Relaxed surfaces of Nb4N5 (I4/m)

Miller indices refer to the conventional cell with roughly a = 6.9 Å, c = 4.3 Å. A slab's termination, or an adsorbate's site, needn't be the most stable one. Unless it was free, the lattice is the bulk crystal's, which may come from another functional.

A (310) slab (20 N and 16 Nb atoms), relaxed in RPBE:
36
Lattice="4.3138 0 0 2.1569 10.9498 0 0 0 21.5374" pbc="T T F"
N 4.314 0.019 7.289
N 2.157 2.12 7.397
N 4.314 4.342 7.419
N 4.314 8.734 7.379
N 2.157 6.706 7.453
Nb 4.314 2.332 7.59
Nb 4.314 6.33 7.569
Nb 2.157 8.872 7.647
Nb 4.314 10.923 7.689
Nb 4.314 4.445 9.543
Nb 2.157 2.157 9.567
Nb 4.314 8.859 9.617
N 2.157 0.056 9.678
N 4.314 2.238 9.667
N 2.157 4.329 9.715
Nb 2.157 6.472 9.68
N 4.314 6.657 9.658
N 2.157 8.747 9.677
N 2.157 2.24 11.822
Nb 2.157 0.098 11.857
N 4.314 4.331 11.87
N 2.157 6.514 11.859
Nb 2.157 8.661 11.92
N 4.314 8.773 11.86
N 2.157 10.862 11.879
Nb 4.314 2.125 11.994
Nb 2.157 4.413 11.971
Nb 2.157 6.597 13.849
Nb 4.314 4.238 13.947
Nb 4.314 8.647 13.89
Nb 4.314 0.24 13.968
N 4.314 2.228 14.119
N 2.157 4.449 14.141
N 4.314 10.813 14.084
N 4.314 6.551 14.248
N 2.157 8.785 14.158

A (310) slab with H added as an adsorbate (1 H, 40 N and 32 Nb atoms), relaxed in RPBE with the first 36 atoms held:
73
Lattice="8.6277 0 0 2.1569 10.9498 0 0 0 21.5374" pbc="T T F"
N 4.314 0.019 6.039
N 8.628 0.019 6.039
N 2.157 2.12 6.147
N 6.471 2.12 6.147
N 4.314 8.734 6.129
N 8.628 8.734 6.129
N 4.314 4.342 6.169
N 8.628 4.342 6.169
N 2.157 6.706 6.203
N 6.471 6.706 6.203
Nb 4.314 2.332 6.34
Nb 8.628 2.332 6.34
Nb 4.314 6.33 6.319
Nb 8.628 6.33 6.319
Nb 2.157 8.872 6.397
Nb 6.471 8.872 6.397
Nb 4.314 10.923 6.439
Nb 8.628 10.923 6.439
Nb 2.157 2.157 8.317
Nb 6.471 2.157 8.317
Nb 4.314 4.445 8.293
Nb 8.628 4.445 8.293
N 2.157 0.056 8.428
N 6.471 0.056 8.428
N 4.314 2.238 8.417
N 8.628 2.238 8.417
Nb 2.157 6.472 8.43
Nb 6.471 6.472 8.43
N 4.314 6.657 8.408
N 8.628 6.657 8.408
N 2.157 8.747 8.427
N 6.471 8.747 8.427
Nb 4.314 8.859 8.367
Nb 8.628 8.859 8.367
N 2.157 4.329 8.465
N 6.471 4.329 8.465
Nb 2.147 0.09 10.576
Nb 6.481 0.115 10.594
N 2.157 2.233 10.566
N 6.472 2.24 10.572
N 4.31 4.327 10.641
N 8.631 4.32 10.61
N 2.142 6.509 10.628
N 6.486 6.507 10.628
N 4.315 8.769 10.599
N 8.628 8.794 10.602
N 6.468 10.848 10.6
N 2.161 10.855 10.605
Nb 4.318 2.106 10.715
Nb 8.624 2.117 10.733
Nb 2.157 4.395 10.722
Nb 6.471 4.379 10.721
Nb 2.168 8.666 10.652
Nb 6.46 8.666 10.652
Nb 2.025 6.606 12.602
Nb 6.6 6.615 12.599
Nb 8.628 8.685 12.614
Nb 4.31 8.756 12.631
Nb 4.384 0.137 12.689
Nb 8.572 0.212 12.702
Nb 4.314 4.071 12.71
Nb 8.628 4.187 12.689
N 4.306 10.779 12.816
N 4.321 2.141 12.869
N 8.621 2.209 12.872
N 2.21 4.493 12.915
N 6.419 4.499 12.91
N 2.17 8.785 12.913
N 6.459 8.791 12.929
N 8.639 10.845 12.866
N 8.629 6.533 12.963
N 4.312 6.647 13.313
H 4.317 6.497 14.332

A (310) slab with H added as an adsorbate (1 H, 40 N and 32 Nb atoms), relaxed in RPBE with the first 36 atoms held:
73
Lattice="8.6277 0 0 2.1569 10.9498 0 0 0 21.5374" pbc="T T F"
N 4.314 0.019 6.039
N 8.628 0.019 6.039
N 2.157 2.12 6.147
N 6.471 2.12 6.147
N 4.314 8.734 6.129
N 8.628 8.734 6.129
N 4.314 4.342 6.169
N 8.628 4.342 6.169
N 2.157 6.706 6.203
N 6.471 6.706 6.203
Nb 4.314 2.332 6.34
Nb 8.628 2.332 6.34
Nb 4.314 6.33 6.319
Nb 8.628 6.33 6.319
Nb 2.157 8.872 6.397
Nb 6.471 8.872 6.397
Nb 4.314 10.923 6.439
Nb 8.628 10.923 6.439
Nb 2.157 2.157 8.317
Nb 6.471 2.157 8.317
Nb 4.314 4.445 8.293
Nb 8.628 4.445 8.293
N 2.157 0.056 8.428
N 6.471 0.056 8.428
N 4.314 2.238 8.417
N 8.628 2.238 8.417
Nb 2.157 6.472 8.43
Nb 6.471 6.472 8.43
N 4.314 6.657 8.408
N 8.628 6.657 8.408
N 2.157 8.747 8.427
N 6.471 8.747 8.427
Nb 4.314 8.859 8.367
Nb 8.628 8.859 8.367
N 2.157 4.329 8.465
N 6.471 4.329 8.465
Nb 2.157 0.094 10.592
Nb 6.47 0.114 10.597
N 2.161 2.246 10.584
N 6.46 2.253 10.596
N 4.315 4.338 10.623
N 8.63 4.324 10.615
N 2.145 6.518 10.602
N 6.486 6.535 10.604
N 4.312 8.778 10.601
N 8.633 8.793 10.608
N 2.16 10.858 10.627
N 6.47 10.861 10.565
Nb 4.31 2.093 10.7
Nb 8.625 2.12 10.741
Nb 2.142 4.41 10.713
Nb 6.488 4.407 10.708
Nb 2.16 8.664 10.656
Nb 6.468 8.709 10.654
Nb 2.133 6.595 12.587
Nb 6.489 6.616 12.577
Nb 4.303 8.669 12.627
Nb 8.638 8.66 12.631
Nb 4.377 0.076 12.676
Nb 8.605 0.225 12.714
Nb 8.622 4.215 12.697
Nb 4.339 4.436 12.672
N 4.306 10.795 12.808
N 4.187 2.231 12.91
N 8.636 2.217 12.876
N 2.151 4.461 12.891
N 6.48 4.462 12.894
N 2.153 8.787 12.917
N 6.478 8.8 12.939
N 8.635 10.845 12.86
N 4.317 6.546 12.985
N 8.636 6.575 12.982
H 3.192 2.242 13.202
